Relaxed point defects in Pb7SnTe8 (Fm-3m)

Each is one defect in a periodic cell, named by the atoms that it adds and removes. Nearby atoms may have rearranged, and its site needn't be the most stable one. Unless it was free, the lattice is the bulk crystal's, which may come from another functional.

One interstitial H atom (HPb28Sn4Te32, charge +1), loosely relaxed in r2SCAN+rVV10:
65
Lattice="0 12.9433 0 -12.9433 0 0 0 0 12.9433" pbc="T T T"
Te -6.465 3.134 0.014
Te -6.503 9.681 0.04
Te -9.743 12.89 0.016
Te -3.338 12.897 0.05
Te -0.003 3.188 0.115
Te -9.782 6.394 0.07
Te -3.237 6.424 0.051
Te -0.028 9.59 0.066
H -10.884 3.886 2.272
Pb -6.399 3.325 3.134
Pb -9.714 12.843 3.132
Pb -3.152 6.52 3.204
Pb -9.612 6.59 3.242
Pb -0.007 9.683 3.232
Pb -6.438 9.784 3.193
Pb -3.244 12.921 3.204
Te -9.713 3.174 3.296
Te -3.333 3.176 3.294
Pb -0.265 3.194 3.336
Te -6.484 6.444 3.342
Te -0.022 6.376 3.294
Te -9.763 9.668 3.291
Te -3.288 9.653 3.294
Te -6.553 12.927 3.267
Te -0.074 12.866 3.35
Sn -12.899 0.039 6.438
Pb -6.431 0.056 6.414
Pb -12.889 6.534 6.443
Sn -6.386 6.553 6.43
Te -6.565 3.2 6.474
Pb -3.257 3.274 6.495
Te -3.338 6.421 6.52
Te -9.747 6.453 6.528
Te -6.519 9.606 6.515
Te -0.052 9.667 6.537
Pb -9.679 9.782 6.47
Pb -3.198 9.75 6.469
Te -9.835 12.925 6.482
Te -3.29 12.899 6.516
Te -0.078 3.121 6.575
Pb -9.738 3.347 6.586
Pb -6.429 3.287 9.626
Pb -9.677 12.935 9.635
Pb -3.195 0.006 9.67
Te -9.765 3.177 9.721
Te -6.503 6.429 9.734
Pb -9.647 6.519 9.695
Pb -3.182 6.508 9.682
Pb -12.922 9.736 9.694
Pb -6.425 9.748 9.672
Te -3.283 3.181 9.759
Pb -0.009 3.255 9.762
Te -0.027 6.413 9.833
Te -9.75 9.656 9.756
Te -3.278 9.653 9.764
Te -6.517 12.902 9.806
Te -0.052 12.883 9.75
Pb -9.572 3.234 12.763
Pb -12.883 0.041 12.895
Sn -6.385 0.05 12.873
Pb -3.139 3.281 12.903
Sn -12.845 6.524 12.906
Pb -6.375 6.549 12.877
Pb -9.65 9.729 12.904
Pb -3.182 9.744 12.915

One interstitial H atom (HPb28Sn4Te32, charge -1), loosely relaxed in r2SCAN+rVV10:
65
Lattice="0 12.9433 0 -12.9433 0 0 0 0 12.9433" pbc="T T T"
Te -9.721 6.475 0.002
Pb -3.259 9.736 0.007
Pb -3.152 3.28 0.119
Pb -6.599 6.389 0.078
Pb -9.786 9.601 0.059
Pb -0.05 12.786 0.06
Sn -6.531 12.857 0.076
Sn -0.406 6.02 0.448
H -1.456 4.887 1.557
Te -6.443 0.016 3.148
Pb -0.131 3.327 3.112
Te -12.915 0.135 3.203
Te -9.701 3.305 3.161
Pb -3.173 6.363 3.195
Te -6.331 6.486 3.228
Te -3.16 9.71 3.179
Te -9.621 9.781 3.216
Pb -9.78 0.004 3.277
Pb -6.545 3.171 3.292
Te -3.291 3.186 3.296
Pb -9.661 6.468 3.294
Pb -6.462 9.628 3.286
Pb -12.934 9.768 3.283
Pb -3.283 12.876 3.298
Te -12.746 6.682 3.401
Te -12.921 3.27 6.314
Te -9.668 0.041 6.433
Te -3.195 6.493 6.368
Te -6.423 9.732 6.44
Te -3.131 0.019 6.459
Pb -9.783 3.191 6.457
Pb -3.284 3.175 6.543
Te -6.443 3.326 6.456
Te -9.583 6.509 6.475
Pb -3.27 9.631 6.483
Pb -9.754 9.653 6.526
Te -12.891 9.822 6.467
Pb -6.535 12.867 6.544
Sn -0.066 12.873 6.537
Sn -6.533 6.388 6.553
Pb -0.054 6.401 6.632
Te -12.89 0.001 9.594
Pb -12.921 3.175 9.621
Te -9.614 3.257 9.626
Te -6.441 6.504 9.611
Te -3.196 9.774 9.646
Te -6.419 0.036 9.686
Te -3.149 3.299 9.717
Pb -3.265 6.465 9.679
Te -9.667 9.731 9.684
Pb -6.455 3.185 9.781
Pb -9.79 6.404 9.815
Te -12.917 6.474 9.762
Pb -6.513 9.646 9.766
Pb -0.045 9.601 9.804
Pb -9.754 12.887 9.76
Pb -3.266 12.932 9.788
Te -12.725 3.073 12.713
Te -3.341 6.639 12.781
Te -9.579 0 12.905
Te -3.193 0.107 12.931
Pb -9.647 3.175 12.931
Te -6.322 3.248 12.931
Te -12.912 9.657 12.937
Te -6.437 9.806 12.912

One interstitial H atom (HPb28Sn4Te32, atomic moments summing to 0.5 μB), loosely relaxed in r2SCAN+rVV10:
65
Lattice="0 12.9433 0 -12.9433 0 0 0 0 12.9433" pbc="T T T"
Te -6.541 3.128 0.033
Te -0.093 3.19 0.038
Te -9.823 6.426 0.044
Te -3.282 6.431 0.04
Te -0.039 9.592 0.049
Te -6.511 9.67 0.042
Te -9.733 12.899 0.035
Te -3.336 12.9 0.033
H -11.31 3.535 2.628
Pb -9.654 0.006 3.185
Pb -3.197 0.029 3.192
Pb -6.46 3.28 3.204
Pb -9.68 6.511 3.208
Pb -3.207 6.51 3.198
Pb -12.92 9.708 3.212
Pb -6.439 9.755 3.194
Te -9.54 3.198 3.272
Te -3.398 3.196 3.255
Pb -0.299 3.235 3.284
Te -6.529 6.442 3.349
Te -0.061 6.414 3.286
Te -9.742 9.671 3.282
Te -3.272 9.672 3.278
Te -12.94 12.903 3.338
Te -6.478 12.903 3.269
Sn -12.833 0.063 6.421
Pb -6.372 0.067 6.415
Pb -3.195 3.28 6.434
Pb -12.878 6.524 6.434
Sn -6.399 6.543 6.417
Pb -9.65 9.751 6.448
Pb -3.173 9.759 6.443
Te -12.932 3.13 6.533
Te -6.47 3.204 6.516
Pb -9.655 3.289 6.469
Te -9.729 6.436 6.516
Te -3.332 6.436 6.515
Te -6.497 9.605 6.518
Te -0.019 9.672 6.518
Te -9.764 12.904 6.512
Te -3.229 12.907 6.506
Pb -9.65 0.027 9.67
Pb -3.172 0.032 9.658
Te -9.741 3.191 9.738
Te -3.275 3.194 9.726
Pb -12.927 3.267 9.737
Pb -6.436 3.283 9.666
Te -6.511 6.431 9.748
Pb -9.661 6.513 9.673
Pb -3.191 6.511 9.679
Pb -12.903 9.741 9.682
Pb -6.43 9.747 9.677
Te -3.274 9.665 9.749
Te -0.021 12.898 9.74
Te -0.039 6.425 9.827
Te -9.746 9.663 9.752
Te -6.497 12.899 9.812
Pb -12.879 0.054 12.898
Sn -6.399 0.068 12.883
Pb -9.673 3.268 12.886
Pb -3.215 3.278 12.892
Sn -12.884 6.516 12.908
Pb -6.418 6.528 12.898
Pb -9.66 9.747 12.908
Pb -3.191 9.74 12.908

Tl in place of one Pb atom (Pb55Sn8Te64Tl, charge -1), relaxed in r2SCAN+rVV10:
128
Lattice="-12.9433 0 12.9433 0 12.9433 12.9433 -12.9433 12.9433 0" pbc="T T T"
Tl -12.941 12.943 0.001
Te -3.249 3.229 3.236
Pb -0.013 3.221 3.229
Pb -3.236 6.467 3.23
Te -9.71 9.709 3.234
Pb -9.722 12.943 3.232
Te -6.477 6.47 3.274
Te -12.945 12.939 3.357
Sn -12.948 12.94 6.449
Te -6.479 3.271 6.474
Te -9.672 6.468 6.472
Sn -6.475 6.469 6.472
Te -3.277 6.466 6.471
Pb -0.003 6.468 6.472
Pb -16.178 9.708 6.471
Te -12.948 9.736 6.475
Pb -9.716 9.709 6.472
Te -6.475 9.667 6.471
Te -16.15 12.937 6.478
Te -9.74 12.939 6.478
Pb -6.473 12.94 6.473
Te -12.951 16.146 6.477
Pb -16.182 16.168 6.475
Pb -9.719 16.171 6.477
Te -9.711 3.232 9.711
Pb -16.177 6.467 9.713
Te -12.947 6.473 9.739
Pb -9.717 6.47 9.714
Te -6.475 6.469 9.669
Pb -19.414 9.708 9.71
Te -16.183 9.697 9.702
Pb -12.944 9.716 9.72
Te -9.704 9.702 9.704
Pb -6.474 9.709 9.711
Te -3.233 9.707 9.709
Pb -22.661 12.941 9.722
Te -19.408 12.94 9.739
Pb -16.162 12.937 9.724
Te -12.94 12.938 9.691
Pb -9.72 12.94 9.725
Te -6.476 12.939 9.74
Pb -3.227 12.939 9.716
Pb -19.416 16.171 9.714
Te -16.183 16.179 9.707
Pb -12.946 16.157 9.722
Te -9.708 16.18 9.707
Pb -6.478 16.17 9.714
Pb -16.177 19.41 9.713
Te -12.946 19.404 9.739
Pb -9.715 19.412 9.714
Pb -12.944 22.655 9.719
Pb -9.723 3.227 12.947
Te -12.948 3.354 12.945
Sn -12.945 6.443 12.945
Te -16.15 6.475 12.944
Te -9.74 6.478 12.944
Pb -6.473 6.471 12.943
Pb -22.659 9.719 12.943
Te -19.411 9.738 12.941
Pb -16.166 9.72 12.941
Te -12.942 9.689 12.943
Pb -9.719 9.725 12.942
Te -6.476 9.737 12.942
Pb -3.225 9.716 12.942
Te -22.53 12.943 12.948
Sn -19.439 12.944 12.943
Te -16.196 12.941 12.946
Pb -12.942 12.941 12.944
Te -9.689 12.944 12.944
Sn -6.447 12.942 12.946
Te -3.357 12.941 12.941
Te -19.416 16.148 12.946
Te -6.48 16.147 12.946
Pb -16.172 16.162 12.946
Te -12.947 16.194 12.946
Pb -9.724 16.166 12.946
Pb -3.232 16.166 12.944
Te -16.15 19.408 12.943
Sn -12.945 19.441 12.944
Te -9.74 19.409 12.944
Pb -6.474 19.414 12.943
Te -12.943 22.531 12.944
Te -12.95 6.474 16.148
Te -19.415 12.94 16.149
Te -6.482 12.939 16.149
Te -12.949 19.406 16.148
Pb -9.72 6.472 16.175
Pb -19.417 9.71 16.174
Te -16.186 9.699 16.182
Pb -12.947 9.718 16.168
Te -9.707 9.704 16.18
Pb -6.476 9.71 16.173
Pb -16.171 12.94 16.166
Te -12.95 12.94 16.197
Pb -9.728 12.943 16.166
Pb -3.23 12.939 16.167
Te -22.668 16.178 16.182
Pb -19.427 16.171 16.177
Te -16.197 16.181 16.185
Pb -12.953 16.16 16.17
Te -9.711 16.181 16.183
Pb -6.484 16.171 16.177
Te -19.422 19.412 16.218
Pb -16.179 19.411 16.173
Pb -9.719 19.413 16.174
Te -16.179 22.65 16.177
Pb -12.946 22.656 16.17
Pb -16.178 9.708 19.412
Te -12.947 9.736 19.412
Pb -9.715 9.709 19.412
Te -16.149 12.938 19.411
Sn -12.943 12.939 19.44
Te -9.74 12.939 19.41
Pb -6.474 12.94 19.416
Te -12.949 16.145 19.414
Te -19.421 16.214 19.416
Pb -16.181 16.169 19.414
Pb -9.718 16.171 19.415
Te -22.615 19.412 19.415
Sn -19.418 19.413 19.415
Te -16.22 19.409 19.415
Pb -12.946 19.411 19.416
Te -19.418 22.61 19.413
Te -12.945 12.939 22.531
Te -19.417 19.411 22.612
Te -16.183 16.174 22.652
Pb -12.948 16.163 22.663
Te -22.654 22.652 22.653

Tl in place of one Pb atom (Pb55Sn8Te64Tl, atomic moments summing to 0.6 μB), relaxed in r2SCAN+rVV10:
128
Lattice="-12.9433 0 12.9433 0 12.9433 12.9433 -12.9433 12.9433 0" pbc="T T T"
Pb -3.23 3.228 0.004
Pb -6.473 6.472 0.003
Pb -9.718 9.714 0.002
Tl -12.941 12.942 0.014
Te -3.25 3.226 3.241
Pb -0.014 3.226 3.232
Pb -3.237 6.464 3.233
Te -9.709 9.709 3.235
Pb -6.474 9.71 3.237
Pb -9.716 12.943 3.243
Te -6.477 6.47 3.276
Te -12.947 12.938 3.35
Pb -9.715 3.237 6.48
Pb -3.244 3.234 6.476
Te -6.48 3.269 6.477
Pb -12.946 6.468 6.476
Te -9.672 6.47 6.477
Sn -6.475 6.468 6.473
Te -3.278 6.468 6.474
Te -12.947 9.748 6.477
Pb -9.712 9.71 6.474
Te -6.476 9.676 6.473
Pb -3.239 9.706 6.471
Pb -19.417 12.941 6.476
Te -16.145 12.938 6.485
Sn -12.96 12.942 6.45
Te -9.749 12.941 6.481
Pb -6.473 12.941 6.476
Te -12.951 16.134 6.48
Pb -9.716 16.173 6.481
Pb -12.947 19.412 6.476
Pb -12.954 3.225 9.728
Te -9.719 3.229 9.719
Pb -6.481 3.237 9.711
Pb -16.179 6.467 9.715
Te -12.949 6.47 9.742
Pb -9.717 6.47 9.716
Te -6.477 6.471 9.67
Te -16.181 9.702 9.705
Pb -12.943 9.71 9.718
Te -9.704 9.702 9.708
Pb -6.473 9.71 9.71
Te -3.233 9.706 9.709
Pb -22.662 12.941 9.726
Te -19.41 12.942 9.747
Pb -16.162 12.938 9.73
Te -12.933 12.936 9.684
Pb -9.715 12.942 9.723
Pb -3.234 12.94 9.714
Te -16.195 16.176 9.708
Pb -12.954 16.162 9.724
Te -9.716 16.184 9.717
Pb -6.483 16.171 9.712
Pb -16.179 19.409 9.714
Te -12.948 19.407 9.741
Pb -9.716 19.415 9.717
Pb -12.944 22.65 9.727
Te -6.476 12.941 9.752
Sn -12.944 6.442 12.949
Te -16.149 6.472 12.946
Te -9.739 6.477 12.95
Pb -6.472 6.472 12.946
Pb -16.169 9.713 12.944
Te -12.938 9.699 12.947
Pb -9.709 9.72 12.945
Te -19.413 9.751 12.945
Te -6.472 9.75 12.945
Sn -19.445 12.945 12.932
Te -9.676 12.945 12.941
Te -3.34 12.94 12.946
Te -19.419 16.136 12.948
Te -6.477 16.136 12.948
Pb -16.18 16.167 12.946
Te -16.149 19.408 12.946
Sn -12.945 19.441 12.946
Te -9.74 19.413 12.95
Te -12.943 22.541 12.949
Pb -16.163 22.65 12.943
Pb -9.729 3.236 12.953
Te -12.95 3.341 12.951
Te -22.545 12.944 12.954
Te -16.209 12.942 12.958
Pb -12.943 12.942 12.952
Sn -6.441 12.941 12.962
Te -12.951 16.184 12.956
Pb -9.72 16.173 12.954
Te -19.416 12.94 16.14
Te -6.484 12.939 16.147
Te -12.95 6.472 16.15
Pb -9.719 6.472 16.18
Te -16.182 9.697 16.182
Pb -12.945 9.715 16.178
Te -9.706 9.705 16.184
Pb -16.177 12.937 16.178
Te -12.957 12.943 16.215
Pb -9.731 12.944 16.17
Te -22.67 16.178 16.189
Pb -19.429 16.171 16.183
Te -16.198 16.178 16.186
Pb -12.955 16.166 16.184
Te -9.716 16.181 16.197
Pb -6.486 16.178 16.184
Te -19.42 19.409 16.221
Pb -16.18 19.408 16.177
Te -12.948 19.409 16.151
Pb -9.718 19.414 16.179
Pb -19.418 22.644 16.181
Te -16.179 22.648 16.181
Pb -12.945 22.649 16.174
Pb -16.176 25.879 16.174
Te -12.948 9.748 19.419
Te -16.139 12.938 19.417
Te -9.744 12.94 19.415
Te -12.951 16.135 19.423
Te -19.423 16.205 19.42
Pb -16.186 16.169 19.417
Te -22.615 19.411 19.42
Sn -19.418 19.414 19.417
Te -16.22 19.409 19.417
Pb -22.654 22.646 19.416
Te -19.419 22.614 19.416
Pb -16.183 22.643 19.416
Sn -12.929 12.939 19.455
Te -12.947 12.939 22.556
Te -19.42 19.411 22.615
Te -16.192 16.175 22.657
Pb -19.414 22.645 22.651
Te -22.653 22.652 22.655

One Te vacancy (Pb28Sn4Te31), relaxed in r2SCAN+rVV10:
63
Lattice="0 12.9433 0 -12.9433 0 0 -12.9433 12.9433 12.9433" pbc="T T T"
Te -6.497 3.155 0.006
Te -3.189 6.425 0.02
Te -9.719 6.509 0.031
Pb -9.687 9.543 0.021
Pb -3.233 9.646 0.005
Te -12.935 9.654 0.006
Te -6.449 9.668 0.018
Te -3.395 12.889 0.042
Pb -12.951 3.246 3.192
Pb -6.495 3.225 3.2
Pb -16.171 6.456 3.242
Te -12.934 6.45 3.223
Pb -12.943 9.716 3.215
Pb -6.473 9.707 3.225
Te -16.179 16.145 3.244
Te -9.713 16.14 3.201
Pb -9.697 6.441 3.265
Te -6.463 6.44 3.302
Te -16.175 9.671 3.26
Te -9.706 9.661 3.27
Pb -16.176 12.927 3.286
Te -12.935 12.925 3.278
Te -6.449 12.914 3.263
Pb -9.687 12.911 3.389
Sn -12.878 13.001 6.324
Pb -12.899 6.529 6.403
Sn -6.426 6.508 6.423
Te -9.719 12.9 6.423
Pb -9.717 16.139 6.368
Pb -16.205 16.161 6.445
Te -19.407 9.63 6.491
Pb -16.171 9.69 6.476
Te -12.934 9.708 6.482
Pb -9.697 9.666 6.491
Te -16.132 12.911 6.507
Pb -19.349 12.975 6.458
Te -12.94 16.108 6.462
Te -19.419 16.174 6.482
Te -16.209 19.38 6.495
Te -9.668 19.375 6.5
Pb -19.438 9.732 9.707
Pb -12.951 9.739 9.686
Te -12.945 12.948 9.701
Pb -16.273 12.952 9.743
Pb -19.444 16.186 9.689
Te -16.19 16.155 9.72
Pb -12.988 16.219 9.656
Te -9.728 16.174 9.701
Te -19.419 19.392 9.701
Pb -16.205 19.43 9.714
Pb -22.661 19.507 9.735
Te -16.179 22.631 9.729
Te -22.657 22.674 9.735
Te -19.441 12.926 9.777
Te -12.94 19.412 9.767
Pb -22.822 13.102 10.186
Pb -25.367 13.128 12.747
Pb -22.822 15.688 12.773
Sn -19.271 12.953 12.921
Pb -16.273 16.132 12.923
Te -12.945 16.174 12.927
Pb -19.349 19.416 12.9
Sn -12.878 19.551 12.874

One Te vacancy (Pb28Sn4Te31, charge +2), loosely relaxed in r2SCAN+rVV10:
63
Lattice="0 12.9433 0 -12.9433 0 0 0 0 12.9433" pbc="T T T"
Te -3.289 0 0.002
Te -12.923 3.258 0.003
Sn -0.068 6.447 0.016
Te -9.736 6.476 0.003
Te -3.189 6.472 -0.001
Pb -9.737 9.578 0.022
Te -12.94 9.677 0.013
Pb -3.268 9.651 0.011
Pb -0.164 12.918 0.03
Te -6.486 0.001 3.187
Te -9.708 3.215 3.211
Pb -6.46 3.247 3.236
Te -3.236 3.221 3.219
Te -0.006 6.46 3.2
Te -9.722 9.715 3.23
Pb -6.474 9.692 3.247
Te -3.247 9.704 3.237
Pb -0.017 3.236 3.253
Pb -9.721 6.446 3.294
Te -6.485 6.471 3.263
Pb -3.25 6.458 3.26
Pb -0.035 9.672 3.271
Te -12.94 12.932 3.268
Pb -3.269 12.929 3.296
Pb -9.74 12.921 3.375
Pb -6.416 0.011 6.438
Pb -9.694 3.293 6.446
Te -9.736 0.003 6.467
Te -3.188 0.003 6.474
Te -12.931 3.186 6.473
Te -6.464 3.279 6.464
Pb -3.224 3.262 6.456
Te -9.668 6.476 6.474
Sn -6.447 6.483 6.463
Te -3.277 6.475 6.469
Pb -0.022 6.457 6.487
Pb -9.719 9.658 6.496
Te -6.485 9.68 6.47
Pb -3.25 9.686 6.482
Te -0.006 9.744 6.48
Sn -0.064 12.929 6.499
Pb -9.687 0.029 9.559
Pb -3.21 0.02 9.647
Te -12.921 -0.001 9.685
Te -6.468 0.01 9.75
Te -9.698 3.232 9.715
Te -3.227 3.245 9.702
Pb -6.443 3.267 9.677
Pb -0.002 3.251 9.694
Pb -9.687 6.503 9.654
Te -6.462 6.481 9.666
Pb -3.219 6.491 9.682
Te -9.706 9.732 9.731
Pb -6.457 9.708 9.691
Te -3.236 9.726 9.722
Pb -0.013 9.692 9.704
Te -12.929 6.47 9.759
Sn -6.304 0.04 12.91
Te -6.474 3.19 12.931
Pb -3.219 3.3 12.929
Pb -9.699 3.374 12.921
Pb -6.415 6.511 12.932
Te -6.483 9.753 12.942

One Te vacancy (Pb28Sn4Te31, charge +1, atomic moments summing to 0.4 μB), loosely relaxed in r2SCAN+rVV10:
63
Lattice="0 12.9433 0 -12.9433 0 0 0 0 12.9433" pbc="T T T"
Te -0.011 3.189 0.025
Te -9.78 6.404 0.033
Te -3.238 6.435 0.029
Pb -9.726 9.632 0.019
Te -6.521 9.695 0.03
Te -3.336 12.909 0.034
Te -0.055 9.586 0.051
Te -9.736 3.164 3.247
Te -3.264 3.193 3.249
Pb -12.902 3.278 3.185
Pb -6.424 3.288 3.173
Pb -9.668 6.461 3.244
Pb -3.193 6.508 3.198
Pb -12.932 9.721 3.226
Pb -6.437 9.759 3.188
Te -6.526 12.915 3.246
Pb -3.247 0.03 3.25
Te -6.509 6.44 3.316
Te -0.034 6.423 3.255
Te -9.752 9.643 3.304
Te -3.28 9.666 3.275
Pb -9.721 12.93 3.349
Te -0.049 12.891 3.36
Pb -6.399 0.083 6.389
Pb -9.64 3.293 6.413
Pb -3.184 3.288 6.415
Pb -12.89 6.542 6.406
Sn -6.397 6.558 6.391
Pb -3.192 9.746 6.44
Sn -12.937 0.072 6.45
Te -0.02 3.133 6.5
Te -6.494 3.22 6.473
Te -9.727 6.438 6.501
Te -3.324 6.442 6.496
Te -6.509 9.625 6.502
Pb -9.67 9.7 6.489
Te -0.033 9.685 6.516
Te -3.241 12.913 6.507
Te -9.783 12.907 6.56
Pb -3.176 0.064 9.647
Pb -6.392 3.333 9.612
Te -9.717 3.219 9.717
Te -3.245 3.211 9.729
Pb -12.891 3.292 9.652
Pb -9.642 6.534 9.653
Te -6.494 6.467 9.719
Pb -3.184 6.53 9.654
Te -3.266 9.691 9.749
Pb -12.906 9.758 9.666
Pb -6.425 9.771 9.66
Te -6.485 -0.001 9.772
Pb -9.655 0.076 9.796
Te -0.021 6.44 9.808
Te -9.741 9.695 9.775
Te -0.014 12.914 9.752
Sn -6.465 0.121 12.832
Pb -0.062 0.024 12.925
Pb -9.656 3.168 12.872
Te -6.48 3.172 12.94
Pb -3.175 3.299 12.879
Sn -12.936 6.505 12.877
Pb -6.401 6.564 12.865
Pb -3.25 9.698 12.915
